Relaxed crystal structures

CaY3Te4 (Pm-3m), relaxed in r2SCAN+rVV10:
{"group": "Pm-3m", "cell": {"a": 6.172}, "sites": [["Ca", "1a", 0, 0, 0], ["Y", "3c", 0, 0.5, 0.5], ["Te", "1b", 0.5, 0.5, 0.5], ["Te", "3d", 0.5, 0, 0]]}

CaLa3Te4 (Pm-3m), relaxed in r2SCAN+rVV10:
{"group": "Pm-3m", "cell": {"a": 6.44}, "sites": [["Ca", "1a", 0, 0, 0], ["La", "3c", 0, 0.5, 0.5], ["Te", "1b", 0.5, 0.5, 0.5], ["Te", "3d", 0.5, 0, 0]]}

Ba3NTe (Pm-3m), relaxed in r2SCAN+rVV10:
{"group": "Pm-3m", "cell": {"a": 5.445}, "sites": [["Te", "1a", 0, 0, 0], ["N", "1b", 0.5, 0.5, 0.5], ["Ba", "3c", 0, 0.5, 0.5]]}

Ba3NTe (P63/mmc), relaxed in r2SCAN+rVV10:
{"group": "P6_3/mmc", "cell": {"a": 7.438, "c": 6.569}, "sites": [["Ba", "6h", 0.1618, 0.3236, 0.25], ["N", "2a", 0, 0, 0], ["Te", "2d", "1/3", "2/3", 0.75]]}

Ca2La2TeSe3 (R-3m), relaxed in r2SCAN+rVV10:
{"group": "R-3m", "cell": {"a": 8.629, "c": 21.161}, "sites": [["La", "3a", 0, 0, 0], ["La", "9d", 0.5, 0, 0.5], ["Ca", "3b", 0, 0, 0.5], ["Ca", "9e", 0.5, 0, 0], ["Te", "6c", 0, 0, 0.256], ["Se", "18h", 0.4956, 0.5044, 0.2511]]}

CaLaY2Te4 (P4/mmm), relaxed in r2SCAN+rVV10:
{"group": "P4/mmm", "cell": {"a": 6.274, "c": 6.265}, "sites": [["Ca", "1a", 0, 0, 0], ["La", "1c", 0.5, 0.5, 0], ["Y", "2e", 0, 0.5, 0.5], ["Te", "1b", 0, 0, 0.5], ["Te", "1d", 0.5, 0.5, 0.5], ["Te", "2f", 0, 0.5, 0]]}

CaLaY2Te4 (P4/mmm), relaxed in PBEsol:
{"group": "P4/mmm", "cell": {"a": 6.214, "c": 6.2}, "sites": [["Ca", "1a", 0, 0, 0], ["La", "1c", 0.5, 0.5, 0], ["Y", "2e", 0, 0.5, 0.5], ["Te", "1b", 0, 0, 0.5], ["Te", "1d", 0.5, 0.5, 0.5], ["Te", "2f", 0, 0.5, 0]]}

Ca2LaY5Te8 (P4/mmm), relaxed in r2SCAN+rVV10:
{"group": "P4/mmm", "cell": {"a": 6.219, "c": 12.447}, "sites": [["Ca", "1a", 0, 0, 0], ["Ca", "1b", 0, 0, 0.5], ["La", "1c", 0.5, 0.5, 0], ["Y", "1d", 0.5, 0.5, 0.5], ["Y", "4i", 0, 0.5, 0.2493], ["Te", "2f", 0, 0.5, 0], ["Te", "2e", 0, 0.5, 0.5], ["Te", "2g", 0, 0, 0.2504], ["Te", "2h", 0.5, 0.5, 0.2563]]}

Ca2LaY5Te8 (R-3m), relaxed in r2SCAN+rVV10:
{"group": "R-3m", "cell": {"a": 4.363, "c": 88.064}, "sites": [["La", "3a", 0, 0, 0], ["Te", "6c", 0, 0, 0.6896], ["Ca", "6c", 0, 0, 0.3768], ["Te", "6c", 0, 0, 0.0648], ["Y", "6c", 0, 0, 0.7518], ["Te", "6c", 0, 0, 0.4392], ["Y", "6c", 0, 0, 0.7935], ["Te", "6c", 0, 0, 0.1467], ["Y", "3b", 0, 0, 0.5]]}

Ca2LaY5Te8 (C2/m), relaxed in r2SCAN+rVV10:
{"group": "C2/m", "cell": {"a": 15.267, "b": 8.768, "c": 8.811, "beta": 125.32}, "sites": [["La", "2a", 0, 0, 0], ["Y", "2b", 0, 0.5, 0], ["Y", "2c", 0, 0, 0.5], ["Y", "2d", 0, 0.5, 0.5], ["Ca", "4e", 0.25, 0.25, 0], ["Y", "4f", 0.25, 0.25, 0.5], ["Te", "4i", 0.2554, 0, 0.2574], ["Te", "4i", 0.25, 0, 0.748], ["Te", "8j", 0.9993, 0.2555, 0.7439]]}
